Hexagonal RbIrS2 from first principles

RbIrS2 was modelled from CsIrS2 (P63/mmc; itself a constructed crystal) by replacing Cs by Rb.

Our DFT code relaxed the cell in r2SCAN, with our DFT code's soft PAW datasets, plane waves to 500 eV, Gaussian smearing of 0.1 eV. A copy was also relaxed with the hybrid HSE06 (our DFT code) and PBEsol (our DFT code).

Computing times, on virtual CPUs of a shared AMD EPYC server
Method | k-points | One run
r2SCAN (our DFT code) | 11×11×3 | 38 s on 1 CPU
PBEsol (our DFT code) | 11×11×3 | 18 s on 1 CPU
SCAN (VASP) | 11×11×3 | not given
HSE06 (our DFT code) | 10×10×3 | 40 s on 6 CPUs
RPA@r2SCAN (VASP) | n/a | not given
One run is the wall time to compute the 8-atom cell from scratch, at fixed geometry with those k-points, plus any analysis of its bands, orbitals and charges, which differs between methods. The RPA's time for a cell covers about twenty starts of its program, on the primitive cell and several k-meshes, which count as one run.

Spin-orbit coupling is left out of the properties listed below, though the crystal holds Ir. The formation energy's elemental references include the S8 molecule.

The crystal is hexagonal (P63/mmc). Its primitive cell in POSCAR format:
RbIrS2
1.0
3.7262 0 0
-1.8631 3.227 0
0 0 14.0104
S Rb Ir
4 2 2
Direct
0.3333 0.6667 0.579
0.6667 0.3333 0.421
0.6667 0.3333 0.079
0.3333 0.6667 0.921
0.3333 0.6667 0.25
0.6667 0.3333 0.75
0 0 0
0 0 0.5

Rb has 6 S at 3.22 Å; Ir has 6 S at 2.42 Å.

Band gap (eV): r2SCAN gives 1.47, HSE06 gives 2.26, PBEsol gives 1.08
Formation energy (eV/atom): r2SCAN gives −0.859, HSE06 gives −0.842, PBEsol gives −0.753
Volume per atom (Å³): r2SCAN gives 21.06, HSE06 gives 20.92, PBEsol gives 20.44
Bulk modulus (GPa): r2SCAN gives 77, HSE06 gives 77, PBEsol gives 77
Harmonic-mean electron mass (m_e): r2SCAN gives 0.405, HSE06 gives 0.374, PBEsol gives 0.372
Harmonic-mean hole mass (m_e): r2SCAN gives 0.92, HSE06 gives 0.88, PBEsol gives 0.86

In r2SCAN the gap is indirect; the valence edge is mainly Ir d and S p; the conduction edge is mainly Ir d and S p.

At 0 K, PBEsol finds no imaginary vibration at the zone centre. The RPA's numerical error is about 5 meV per atom in a crystal with a clear gap and 15 in one without, or at times three times that, so it doesn't resolve smaller differences. In RPA@r2SCAN (VASP), at the r2SCAN geometry, this crystal's formation energy from the elements is −0.889 eV/atom.